Relaxed structures from a DFT study of the reaction PH2* → PH* + H* (decomposition of an adsorbed fragment; the group's H moves to a surface Si atom that is two bonds from its site, and its P atom bonds to a surface Si atom that is two bonds from its site) at the two atoms of one dimer (Si-PH2 and Si-H) on otherwise clean Si(001)-2×1, strained by +3.0% in its plane

They can include metastable forms and reference structures, such as a clean host or a free molecule. Learned potentials proposed many of the starting structures, and made any amorphous part.

A slab (H35PSi112), relaxed in r2SCAN+rVV10 with the first 64 atoms held:
148
Lattice="15.836 0 0 0 15.836 0 0 0 25" pbc="T T F"
H 1.98 0.826 6
H 5.939 0.826 6
H 9.898 0.826 6
H 13.857 0.826 6
H 1.98 3.134 6
H 5.939 3.134 6
H 9.898 3.134 6
H 13.857 3.134 6
H 1.98 4.785 6
H 5.939 4.785 6
H 9.898 4.785 6
H 13.857 4.785 6
H 1.98 7.093 6
H 5.939 7.093 6
H 9.898 7.093 6
H 13.857 7.093 6
H 1.98 8.743 6
H 5.939 8.743 6
H 9.898 8.743 6
H 13.857 8.743 6
H 1.98 11.052 6
H 5.939 11.052 6
H 9.898 11.052 6
H 13.857 11.052 6
H 1.98 12.703 6
H 5.939 12.703 6
H 9.898 12.703 6
H 13.857 12.703 6
H 1.98 15.011 6
H 5.939 15.011 6
H 9.898 15.011 6
H 13.857 15.011 6
Si 1.98 1.98 6.942
Si 5.939 1.98 6.942
Si 9.898 1.98 6.942
Si 13.857 1.98 6.942
Si 1.98 5.939 6.942
Si 5.939 5.939 6.942
Si 9.898 5.939 6.942
Si 13.857 5.939 6.942
Si 1.98 9.898 6.942
Si 5.939 9.898 6.942
Si 9.898 9.898 6.942
Si 13.857 9.898 6.942
Si 1.98 13.857 6.942
Si 5.939 13.857 6.942
Si 9.898 13.857 6.942
Si 13.857 13.857 6.942
Si 0 1.98 8.273
Si 3.959 1.98 8.273
Si 7.918 1.98 8.273
Si 11.877 1.98 8.273
Si 0 5.939 8.273
Si 3.959 5.939 8.273
Si 7.918 5.939 8.273
Si 11.877 5.939 8.273
Si 0 9.898 8.273
Si 3.959 9.898 8.273
Si 7.918 9.898 8.273
Si 11.877 9.898 8.273
Si 0 13.857 8.273
Si 3.959 13.857 8.273
Si 7.918 13.857 8.273
Si 11.877 13.857 8.273
Si 3.983 0.005 9.615
Si 7.873 0.007 9.621
Si 11.866 0.011 9.625
Si 15.773 0.002 9.597
Si 4.006 3.95 9.579
Si 11.952 3.944 9.577
Si 7.897 3.954 9.585
Si 15.826 3.956 9.599
Si 3.973 7.926 9.591
Si 7.875 7.922 9.592
Si 11.928 7.933 9.571
Si 15.793 7.921 9.586
Si 4.017 11.873 9.606
Si 7.899 11.871 9.615
Si 11.89 11.865 9.632
Si 15.806 11.875 9.61
Si 1.945 0.001 10.821
Si 9.938 3.927 10.766
Si 2.014 3.956 10.819
Si 1.955 7.919 10.819
Si 9.916 7.952 10.77
Si 2.003 11.878 10.823
Si 9.855 0.04 10.907
Si 9.879 11.837 10.908
Si 13.823 0.007 11.032
Si 5.942 3.936 10.994
Si 13.889 3.956 11.023
Si 5.91 7.937 11.006
Si 13.857 7.923 11.008
Si 13.855 11.869 11.05
Si 5.928 0.013 11.066
Si 5.965 11.867 11.053
Si 10.016 5.939 11.901
Si 1.973 1.979 12.107
Si 1.998 5.937 12.101
Si 1.973 9.897 12.106
Si 1.97 13.858 12.107
Si 9.847 2.05 12.19
Si 9.855 9.831 12.194
Si 9.857 13.856 12.158
Si 5.913 5.929 12.308
Si 13.853 1.987 12.423
Si 13.892 5.946 12.379
Si 13.847 9.873 12.428
Si 5.928 13.853 12.436
Si 13.852 13.865 12.42
Si 5.944 2.011 12.46
Si 5.939 9.878 12.452
Si 8.116 5.93 13.201
Si 11.771 5.943 13.5
Si 0.123 1.885 13.628
Si 3.822 2.084 13.625
Si 11.749 2.077 13.641
Si 3.857 5.838 13.613
Si 0.143 6.033 13.606
Si 0.122 9.79 13.623
Si 11.738 9.822 13.644
Si 3.822 9.994 13.62
Si 3.818 13.761 13.626
Si 11.748 13.831 13.627
Si 0.119 13.956 13.626
Si 8.015 13.901 13.665
Si 8.017 2.096 13.762
Si 8.003 9.736 13.753
Si 2.948 0.006 14.342
Si 1.014 3.96 14.332
Si 2.964 7.911 14.327
Si 0.989 11.874 14.335
Si 10.847 0.04 14.384
Si 8.717 11.833 14.595
Si 11.001 11.833 14.635
Si 8.679 4.267 14.742
Si 8.691 7.583 14.747
Si 8.625 0.051 14.836
Si 11.082 4.067 14.763
Si 11.092 7.82 14.765
Si 0.72 0.002 14.977
Si 3.24 3.966 14.98
Si 0.74 7.906 14.962
Si 3.213 11.876 14.967
H 6.793 5.929 16.086
H 11.591 4.128 16.165
H 11.591 7.743 16.17
P 8.182 5.927 16.421

A slab (H35PSi112), relaxed in r2SCAN+rVV10 with the first 64 atoms held:
148
Lattice="15.836 0 0 0 15.836 0 0 0 25" pbc="T T F"
H 1.98 0.826 6
H 5.939 0.826 6
H 9.898 0.826 6
H 13.857 0.826 6
H 1.98 3.134 6
H 5.939 3.134 6
H 9.898 3.134 6
H 13.857 3.134 6
H 1.98 4.785 6
H 5.939 4.785 6
H 9.898 4.785 6
H 13.857 4.785 6
H 1.98 7.093 6
H 5.939 7.093 6
H 9.898 7.093 6
H 13.857 7.093 6
H 1.98 8.743 6
H 5.939 8.743 6
H 9.898 8.743 6
H 13.857 8.743 6
H 1.98 11.052 6
H 5.939 11.052 6
H 9.898 11.052 6
H 13.857 11.052 6
H 1.98 12.703 6
H 5.939 12.703 6
H 9.898 12.703 6
H 13.857 12.703 6
H 1.98 15.011 6
H 5.939 15.011 6
H 9.898 15.011 6
H 13.857 15.011 6
Si 1.98 1.98 6.942
Si 5.939 1.98 6.942
Si 9.898 1.98 6.942
Si 13.857 1.98 6.942
Si 1.98 5.939 6.942
Si 5.939 5.939 6.942
Si 9.898 5.939 6.942
Si 13.857 5.939 6.942
Si 1.98 9.898 6.942
Si 5.939 9.898 6.942
Si 9.898 9.898 6.942
Si 13.857 9.898 6.942
Si 1.98 13.857 6.942
Si 5.939 13.857 6.942
Si 9.898 13.857 6.942
Si 13.857 13.857 6.942
Si 0 1.98 8.273
Si 3.959 1.98 8.273
Si 7.918 1.98 8.273
Si 11.877 1.98 8.273
Si 0 5.939 8.273
Si 3.959 5.939 8.273
Si 7.918 5.939 8.273
Si 11.877 5.939 8.273
Si 0 9.898 8.273
Si 3.959 9.898 8.273
Si 7.918 9.898 8.273
Si 11.877 9.898 8.273
Si 0 13.857 8.273
Si 3.959 13.857 8.273
Si 7.918 13.857 8.273
Si 11.877 13.857 8.273
Si 3.987 0.005 9.613
Si 7.894 0.007 9.637
Si 11.859 0.011 9.644
Si 15.78 0.001 9.593
Si 11.945 3.942 9.584
Si 4.002 3.951 9.575
Si 7.897 3.956 9.584
Si 15.824 3.954 9.598
Si 3.971 7.927 9.586
Si 7.869 7.924 9.586
Si 11.924 7.936 9.574
Si 15.801 7.921 9.578
Si 4.012 11.871 9.6
Si 7.897 11.87 9.61
Si 11.893 11.864 9.633
Si 15.807 11.876 9.607
Si 1.95 0 10.821
Si 9.931 3.94 10.779
Si 2.012 3.955 10.818
Si 1.958 7.92 10.818
Si 9.908 7.965 10.772
Si 2.003 11.877 10.821
Si 9.877 11.823 10.902
Si 9.863 0.031 10.98
Si 13.837 0.001 11.025
Si 5.937 3.94 10.983
Si 13.887 3.945 11.022
Si 5.904 7.943 10.998
Si 13.869 7.924 10.989
Si 5.958 11.859 11.038
Si 13.86 11.875 11.044
Si 5.935 0.01 11.057
Si 10.008 5.953 11.895
Si 1.979 1.979 12.104
Si 2.001 5.938 12.096
Si 1.978 9.897 12.103
Si 1.975 13.857 12.106
Si 9.861 2.094 12.241
Si 9.848 9.836 12.189
Si 9.878 13.807 12.183
Si 5.898 5.937 12.293
Si 13.923 5.948 12.35
Si 5.933 2.013 12.439
Si 13.873 1.974 12.418
Si 5.946 9.876 12.448
Si 13.87 9.873 12.399
Si 5.924 13.843 12.411
Si 13.862 13.864 12.415
Si 8.095 5.962 13.182
Si 11.814 5.972 13.46
Si 0.135 1.878 13.628
Si 3.824 2.087 13.622
Si 3.855 5.84 13.611
Si 0.153 6.036 13.605
Si 0.13 9.787 13.62
Si 11.767 9.827 13.596
Si 3.828 9.994 13.617
Si 3.825 13.755 13.62
Si 7.998 13.8 13.639
Si 11.77 13.891 13.634
Si 0.127 13.956 13.622
Si 11.789 1.943 13.666
Si 7.978 2.14 13.763
Si 8.013 9.755 13.752
Si 2.956 0.002 14.327
Si 8.89 0.035 14.276
Si 1.017 3.958 14.324
Si 2.96 7.913 14.317
Si 0.997 11.872 14.324
Si 11.016 4.006 14.383
Si 11.026 11.853 14.467
Si 8.676 4.299 14.712
Si 8.704 7.594 14.727
Si 11.103 7.832 14.737
Si 8.678 11.808 14.795
Si 11.107 0.001 14.869
Si 3.245 3.967 14.984
Si 0.737 7.907 14.977
Si 3.222 11.873 14.972
Si 0.732 15.833 14.983
H 11.604 7.764 16.141
H 6.876 5.915 16.164
H 8.313 11.873 16.239
P 8.281 5.937 16.425

A slab (H35PSi112), relaxed in r2SCAN+rVV10 with the first 64 atoms held:
148
Lattice="15.836 0 0 0 15.836 0 0 0 25" pbc="T T F"
H 1.98 0.826 6
H 5.939 0.826 6
H 9.898 0.826 6
H 13.857 0.826 6
H 1.98 3.134 6
H 5.939 3.134 6
H 9.898 3.134 6
H 13.857 3.134 6
H 1.98 4.785 6
H 5.939 4.785 6
H 9.898 4.785 6
H 13.857 4.785 6
H 1.98 7.093 6
H 5.939 7.093 6
H 9.898 7.093 6
H 13.857 7.093 6
H 1.98 8.743 6
H 5.939 8.743 6
H 9.898 8.743 6
H 13.857 8.743 6
H 1.98 11.052 6
H 5.939 11.052 6
H 9.898 11.052 6
H 13.857 11.052 6
H 1.98 12.703 6
H 5.939 12.703 6
H 9.898 12.703 6
H 13.857 12.703 6
H 1.98 15.011 6
H 5.939 15.011 6
H 9.898 15.011 6
H 13.857 15.011 6
Si 1.98 1.98 6.942
Si 5.939 1.98 6.942
Si 9.898 1.98 6.942
Si 13.857 1.98 6.942
Si 1.98 5.939 6.942
Si 5.939 5.939 6.942
Si 9.898 5.939 6.942
Si 13.857 5.939 6.942
Si 1.98 9.898 6.942
Si 5.939 9.898 6.942
Si 9.898 9.898 6.942
Si 13.857 9.898 6.942
Si 1.98 13.857 6.942
Si 5.939 13.857 6.942
Si 9.898 13.857 6.942
Si 13.857 13.857 6.942
Si 0 1.98 8.273
Si 3.959 1.98 8.273
Si 7.918 1.98 8.273
Si 11.877 1.98 8.273
Si 0 5.939 8.273
Si 3.959 5.939 8.273
Si 7.918 5.939 8.273
Si 11.877 5.939 8.273
Si 0 9.898 8.273
Si 3.959 9.898 8.273
Si 7.918 9.898 8.273
Si 11.877 9.898 8.273
Si 0 13.857 8.273
Si 3.959 13.857 8.273
Si 7.918 13.857 8.273
Si 11.877 13.857 8.273
Si 3.986 0.005 9.616
Si 7.881 0.005 9.626
Si 11.868 0.01 9.63
Si 15.775 0.002 9.597
Si 11.946 3.943 9.583
Si 4.005 3.951 9.578
Si 7.899 3.955 9.587
Si 15.824 3.956 9.599
Si 3.973 7.926 9.59
Si 7.874 7.924 9.594
Si 11.925 7.936 9.577
Si 15.794 7.921 9.585
Si 4.013 11.872 9.601
Si 7.891 11.871 9.607
Si 11.896 11.865 9.628
Si 15.807 11.876 9.607
Si 1.947 0.001 10.822
Si 9.934 3.925 10.782
Si 2.013 3.956 10.818
Si 1.955 7.919 10.819
Si 9.914 7.963 10.78
Si 2.003 11.877 10.821
Si 9.861 0.03 10.923
Si 9.876 11.838 10.884
Si 13.828 0.004 11.034
Si 5.941 3.939 10.99
Si 13.888 3.953 11.026
Si 5.908 7.941 11.006
Si 13.86 7.924 11.006
Si 5.957 11.864 11.042
Si 13.861 11.871 11.045
Si 5.933 0.012 11.067
Si 10.014 5.943 11.909
Si 1.977 1.98 12.106
Si 1.999 5.937 12.1
Si 1.975 9.897 12.105
Si 9.87 13.836 12.149
Si 1.973 13.857 12.107
Si 9.858 2.045 12.221
Si 9.854 9.85 12.19
Si 5.909 5.933 12.304
Si 13.862 1.983 12.427
Si 13.9 5.948 12.375
Si 5.946 9.883 12.449
Si 13.852 9.878 12.419
Si 5.928 13.844 12.425
Si 13.853 13.861 12.419
Si 5.939 2.016 12.455
Si 8.108 5.946 13.202
Si 11.785 5.951 13.5
Si 0.131 1.883 13.629
Si 3.822 2.089 13.626
Si 3.856 5.839 13.613
Si 0.146 6.037 13.607
Si 0.125 9.789 13.622
Si 11.743 9.853 13.627
Si 3.826 9.996 13.617
Si 3.822 13.756 13.622
Si 8.019 13.811 13.641
Si 11.746 13.825 13.616
Si 0.123 13.956 13.625
Si 11.767 2.034 13.66
Si 8.015 9.779 13.749
Si 8 2.139 13.77
Si 2.952 0.004 14.333
Si 1.017 3.962 14.332
Si 2.961 7.913 14.321
Si 0.996 11.872 14.331
Si 8.744 0.033 14.566
Si 11.018 0.013 14.606
Si 11.09 4.052 14.698
Si 8.702 4.296 14.749
Si 8.697 7.613 14.729
Si 11.1 7.845 14.746
Si 11.07 11.838 14.725
Si 8.668 11.824 14.831
Si 0.728 0 14.981
Si 3.243 3.969 14.986
Si 0.738 7.908 14.974
Si 3.22 11.874 14.972
H 6.821 5.952 16.098
H 11.591 7.777 16.154
H 8.217 11.88 16.252
P 8.213 5.967 16.422

A slab (H35PSi112), relaxed in r2SCAN+rVV10 with the first 64 atoms held:
148
Lattice="15.836 0 0 0 15.836 0 0 0 25" pbc="T T F"
H 1.98 0.826 6
H 5.939 0.826 6
H 9.898 0.826 6
H 13.857 0.826 6
H 1.98 3.134 6
H 5.939 3.134 6
H 9.898 3.134 6
H 13.857 3.134 6
H 1.98 4.785 6
H 5.939 4.785 6
H 9.898 4.785 6
H 13.857 4.785 6
H 1.98 7.093 6
H 5.939 7.093 6
H 9.898 7.093 6
H 13.857 7.093 6
H 1.98 8.744 6
H 5.939 8.744 6
H 9.898 8.744 6
H 13.857 8.744 6
H 1.98 11.052 6
H 5.939 11.052 6
H 9.898 11.052 6
H 13.857 11.052 6
H 1.98 12.703 6
H 5.939 12.703 6
H 9.898 12.703 6
H 13.857 12.703 6
H 1.98 15.011 6
H 5.939 15.011 6
H 9.898 15.011 6
H 13.857 15.011 6
Si 1.98 1.98 6.943
Si 5.939 1.98 6.943
Si 9.898 1.98 6.943
Si 13.857 1.98 6.943
Si 1.98 5.939 6.943
Si 5.939 5.939 6.943
Si 9.898 5.939 6.943
Si 13.857 5.939 6.943
Si 1.98 9.898 6.943
Si 5.939 9.898 6.943
Si 9.898 9.898 6.943
Si 13.857 9.898 6.943
Si 1.98 13.857 6.943
Si 5.939 13.857 6.943
Si 9.898 13.857 6.943
Si 13.857 13.857 6.943
Si 0 1.98 8.273
Si 3.959 1.98 8.273
Si 7.918 1.98 8.273
Si 11.877 1.98 8.273
Si 0 5.939 8.273
Si 3.959 5.939 8.273
Si 7.918 5.939 8.273
Si 11.877 5.939 8.273
Si 0 9.898 8.273
Si 3.959 9.898 8.273
Si 7.918 9.898 8.273
Si 11.877 9.898 8.273
Si 0 13.857 8.273
Si 3.959 13.857 8.273
Si 7.918 13.857 8.273
Si 11.877 13.857 8.273
Si 15.771 -0.001 9.598
Si 4.018 3.963 9.606
Si 7.902 3.966 9.616
Si 11.898 3.972 9.63
Si 15.807 3.961 9.61
Si 3.97 7.911 9.591
Si 7.87 7.916 9.589
Si 11.924 7.902 9.575
Si 15.789 7.914 9.588
Si 4.007 11.887 9.58
Si 7.898 11.883 9.587
Si 11.954 11.892 9.577
Si 15.827 11.881 9.598
Si 3.981 15.831 9.615
Si 7.869 15.829 9.618
Si 11.866 15.825 9.625
Si 1.943 0.001 10.822
Si 2.004 3.959 10.823
Si 1.953 7.917 10.82
Si 9.907 7.885 10.768
Si 2.015 11.881 10.819
Si 9.941 11.911 10.768
Si 9.888 4 10.902
Si 9.851 15.793 10.899
Si 5.908 7.901 11.005
Si 13.853 7.91 11.014
Si 5.944 11.902 10.997
Si 13.891 11.881 11.022
Si 13.822 15.832 11.037
Si 5.968 3.969 11.054
Si 13.86 3.968 11.053
Si 5.925 15.821 11.064
Si 10.017 9.898 11.902
Si 1.971 1.98 12.108
Si 9.867 1.978 12.147
Si 1.973 5.939 12.107
Si 1.998 9.899 12.101
Si 1.974 13.858 12.108
Si 9.866 6.004 12.195
Si 9.848 13.79 12.193
Si 5.912 9.907 12.31
Si 5.929 1.98 12.433
Si 13.848 1.975 12.427
Si 13.842 5.958 12.438
Si 13.895 9.89 12.378
Si 13.856 13.85 12.422
Si 5.939 5.96 12.451
Si 5.945 13.827 12.463
Si 8.116 9.912 13.202
Si 11.774 9.89 13.499
Si 0.121 1.88 13.628
Si 11.738 2.043 13.633
Si 3.819 2.076 13.626
Si 3.822 5.841 13.623
Si 0.123 6.045 13.626
Si 0.144 9.801 13.607
Si 3.855 10 13.615
Si 3.822 13.752 13.627
Si 11.753 13.761 13.642
Si 0.125 13.953 13.63
Si 8.02 1.899 13.655
Si 11.728 5.976 13.661
Si 8.001 6.12 13.761
Si 8.021 13.752 13.768
Si 0.999 3.963 14.333
Si 2.961 7.925 14.327
Si 1.015 11.876 14.332
Si 2.946 15.831 14.34
Si 8.861 4.001 14.385
Si 10.85 15.807 14.364
Si 8.713 8.268 14.749
Si 8.682 11.576 14.743
Si 11.084 3.997 14.808
Si 11.112 8.004 14.762
Si 11.084 11.769 14.761
Si 8.638 15.783 14.875
Si 0.719 -0.001 14.986
Si 3.223 3.96 14.979
Si 0.737 7.928 14.973
Si 3.241 11.871 14.985
H 6.805 9.907 16.091
H 11.602 8.098 16.169
H 11.593 11.712 16.163
P 8.194 9.915 16.425

A slab (H35PSi112), relaxed in r2SCAN+rVV10 with the first 64 atoms held:
148
Lattice="15.836 0 0 0 15.836 0 0 0 25" pbc="T T F"
H 1.98 0.826 6
H 5.939 0.826 6
H 9.898 0.826 6
H 13.857 0.826 6
H 1.98 3.134 6
H 5.939 3.134 6
H 9.898 3.134 6
H 13.857 3.134 6
H 1.98 4.785 6
H 5.939 4.785 6
H 9.898 4.785 6
H 13.857 4.785 6
H 1.98 7.093 6
H 5.939 7.093 6
H 9.898 7.093 6
H 13.857 7.093 6
H 1.98 8.744 6
H 5.939 8.744 6
H 9.898 8.744 6
H 13.857 8.744 6
H 1.98 11.052 6
H 5.939 11.052 6
H 9.898 11.052 6
H 13.857 11.052 6
H 1.98 12.703 6
H 5.939 12.703 6
H 9.898 12.703 6
H 13.857 12.703 6
H 1.98 15.011 6
H 5.939 15.011 6
H 9.898 15.011 6
H 13.857 15.011 6
Si 1.98 1.98 6.943
Si 5.939 1.98 6.943
Si 9.898 1.98 6.943
Si 13.857 1.98 6.943
Si 1.98 5.939 6.943
Si 5.939 5.939 6.943
Si 9.898 5.939 6.943
Si 13.857 5.939 6.943
Si 1.98 9.898 6.943
Si 5.939 9.898 6.943
Si 9.898 9.898 6.943
Si 13.857 9.898 6.943
Si 1.98 13.857 6.943
Si 5.939 13.857 6.943
Si 9.898 13.857 6.943
Si 13.857 13.857 6.943
Si 0 1.98 8.273
Si 3.959 1.98 8.273
Si 7.918 1.98 8.273
Si 11.877 1.98 8.273
Si 0 5.939 8.273
Si 3.959 5.939 8.273
Si 7.918 5.939 8.273
Si 11.877 5.939 8.273
Si 0 9.898 8.273
Si 3.959 9.898 8.273
Si 7.918 9.898 8.273
Si 11.877 9.898 8.273
Si 0 13.857 8.273
Si 3.959 13.857 8.273
Si 7.918 13.857 8.273
Si 11.877 13.857 8.273
Si 15.773 -0.001 9.597
Si 4.016 3.963 9.605
Si 7.898 3.966 9.615
Si 11.89 3.971 9.632
Si 15.805 3.961 9.61
Si 3.972 7.911 9.591
Si 7.875 7.915 9.592
Si 11.928 7.903 9.572
Si 15.794 7.915 9.587
Si 4.006 11.887 9.579
Si 7.896 11.882 9.585
Si 11.952 11.892 9.577
Si 15.826 11.881 9.599
Si 3.983 15.832 9.616
Si 7.874 15.83 9.622
Si 11.867 15.825 9.626
Si 1.944 0 10.822
Si 2.003 3.959 10.823
Si 1.955 7.918 10.82
Si 9.916 7.884 10.769
Si 2.014 11.881 10.819
Si 9.937 11.909 10.767
Si 9.879 3.999 10.905
Si 9.856 15.799 10.908
Si 5.909 7.9 11.007
Si 13.858 7.914 11.008
Si 5.941 11.9 10.993
Si 13.889 11.881 11.024
Si 13.824 15.83 11.033
Si 5.963 3.97 11.051
Si 13.856 3.968 11.051
Si 5.928 15.822 11.066
Si 10.016 9.897 11.902
Si 1.969 1.979 12.107
Si 1.973 5.939 12.107
Si 1.999 9.899 12.1
Si 1.973 13.858 12.108
Si 9.86 1.983 12.16
Si 9.856 6.004 12.194
Si 9.85 13.788 12.191
Si 5.911 9.907 12.308
Si 5.925 1.984 12.434
Si 13.855 1.972 12.422
Si 13.849 5.963 12.429
Si 13.894 9.89 12.38
Si 13.854 13.85 12.424
Si 5.938 5.958 12.451
Si 5.942 13.824 12.459
Si 8.115 9.905 13.201
Si 11.772 9.893 13.499
Si 0.122 1.878 13.629
Si 11.75 2.003 13.629
Si 3.817 2.076 13.626
Si 3.822 5.841 13.622
Si 0.125 6.048 13.625
Si 11.738 6.015 13.643
Si 0.145 9.8 13.607
Si 3.855 10 13.615
Si 3.821 13.75 13.627
Si 11.749 13.76 13.642
Si 0.125 13.954 13.63
Si 8.013 1.94 13.661
Si 8.003 6.098 13.751
Si 8.016 13.735 13.76
Si 0.995 3.962 14.333
Si 2.96 7.925 14.324
Si 1.016 11.877 14.329
Si 2.944 15.83 14.337
Si 10.861 15.796 14.403
Si 8.718 4.003 14.604
Si 11.004 4.003 14.636
Si 8.691 8.252 14.747
Si 8.682 11.566 14.743
Si 11.092 8.016 14.764
Si 11.085 11.769 14.763
Si 8.632 15.785 14.817
Si 3.219 3.96 14.976
Si 0.737 7.929 14.975
Si 3.241 11.871 14.987
Si 0.718 15.834 14.991
H 6.794 9.908 16.089
H 11.592 8.094 16.169
H 11.593 11.708 16.165
P 8.183 9.908 16.422

A slab (H35PSi112), relaxed in r2SCAN+rVV10 with the first 64 atoms held:
148
Lattice="15.836 0 0 0 15.836 0 0 0 25" pbc="T T F"
H 1.98 0.826 6
H 5.939 0.826 6
H 9.898 0.826 6
H 13.857 0.826 6
H 1.98 3.134 6
H 5.939 3.134 6
H 9.898 3.134 6
H 13.857 3.134 6
H 1.98 4.785 6
H 5.939 4.785 6
H 9.898 4.785 6
H 13.857 4.785 6
H 1.98 7.093 6
H 5.939 7.093 6
H 9.898 7.093 6
H 13.857 7.093 6
H 1.98 8.744 6
H 5.939 8.744 6
H 9.898 8.744 6
H 13.857 8.744 6
H 1.98 11.052 6
H 5.939 11.052 6
H 9.898 11.052 6
H 13.857 11.052 6
H 1.98 12.703 6
H 5.939 12.703 6
H 9.898 12.703 6
H 13.857 12.703 6
H 1.98 15.011 6
H 5.939 15.011 6
H 9.898 15.011 6
H 13.857 15.011 6
Si 1.98 1.98 6.943
Si 5.939 1.98 6.943
Si 9.898 1.98 6.943
Si 13.857 1.98 6.943
Si 1.98 5.939 6.943
Si 5.939 5.939 6.943
Si 9.898 5.939 6.943
Si 13.857 5.939 6.943
Si 1.98 9.898 6.943
Si 5.939 9.898 6.943
Si 9.898 9.898 6.943
Si 13.857 9.898 6.943
Si 1.98 13.857 6.943
Si 5.939 13.857 6.943
Si 9.898 13.857 6.943
Si 13.857 13.857 6.943
Si 0 1.98 8.273
Si 3.959 1.98 8.273
Si 7.918 1.98 8.273
Si 11.877 1.98 8.273
Si 0 5.939 8.273
Si 3.959 5.939 8.273
Si 7.918 5.939 8.273
Si 11.877 5.939 8.273
Si 0 9.898 8.273
Si 3.959 9.898 8.273
Si 7.918 9.898 8.273
Si 11.877 9.898 8.273
Si 0 13.857 8.273
Si 3.959 13.857 8.273
Si 7.918 13.857 8.273
Si 11.877 13.857 8.273
Si 15.772 0 9.598
Si 4.019 3.963 9.606
Si 7.902 3.966 9.616
Si 11.899 3.972 9.63
Si 15.808 3.961 9.609
Si 3.968 7.91 9.59
Si 7.87 7.916 9.59
Si 11.923 7.903 9.576
Si 15.79 7.914 9.588
Si 4.006 11.888 9.579
Si 7.898 11.882 9.588
Si 11.953 11.892 9.578
Si 15.828 11.881 9.598
Si 3.981 15.832 9.615
Si 7.868 15.828 9.618
Si 11.867 15.825 9.626
Si 1.943 0.002 10.821
Si 2.006 3.959 10.822
Si 1.953 7.917 10.821
Si 9.906 7.886 10.772
Si 2.014 11.881 10.82
Si 9.941 11.908 10.772
Si 9.889 4 10.901
Si 9.85 15.792 10.9
Si 5.905 7.899 11.003
Si 13.854 7.909 11.013
Si 5.941 11.903 10.994
Si 13.892 11.882 11.022
Si 13.823 15.834 11.036
Si 5.968 3.969 11.054
Si 13.862 3.967 11.051
Si 5.925 15.821 11.064
Si 10.02 9.897 11.915
Si 1.971 1.98 12.107
Si 9.868 1.977 12.146
Si 1.975 5.939 12.107
Si 2 9.899 12.101
Si 1.974 13.859 12.107
Si 9.867 6.003 12.198
Si 9.847 13.789 12.196
Si 5.904 9.907 12.303
Si 5.929 1.98 12.434
Si 13.848 1.976 12.428
Si 13.845 5.955 12.436
Si 13.9 9.89 12.377
Si 13.859 13.853 12.42
Si 5.94 5.96 12.451
Si 5.945 13.827 12.462
Si 8.104 9.912 13.196
Si 11.782 9.889 13.504
Si 0.121 1.881 13.628
Si 11.737 2.046 13.633
Si 3.819 2.077 13.627
Si 3.823 5.841 13.624
Si 0.125 6.045 13.625
Si 0.147 9.799 13.607
Si 3.856 9.999 13.617
Si 3.822 13.752 13.625
Si 11.759 13.765 13.64
Si 0.127 13.956 13.629
Si 8.021 1.9 13.655
Si 11.734 5.967 13.661
Si 8 6.123 13.763
Si 8.019 13.748 13.771
Si 1 3.963 14.334
Si 2.962 7.924 14.328
Si 1.015 11.877 14.328
Si 2.945 15.832 14.338
Si 8.871 4.003 14.38
Si 10.854 15.81 14.365
Si 8.731 8.271 14.748
Si 8.695 11.573 14.743
Si 11.093 3.994 14.828
Si 11.13 7.997 14.76
Si 11.097 11.772 14.761
Si 8.641 15.782 14.877
Si 0.719 0 14.988
Si 3.225 3.96 14.982
Si 0.738 7.927 14.974
Si 3.239 11.872 14.98
H 11.61 8.087 16.171
P 7.93 9.908 16.224
H 11.6 11.72 16.166
H 8.829 9.915 17.329
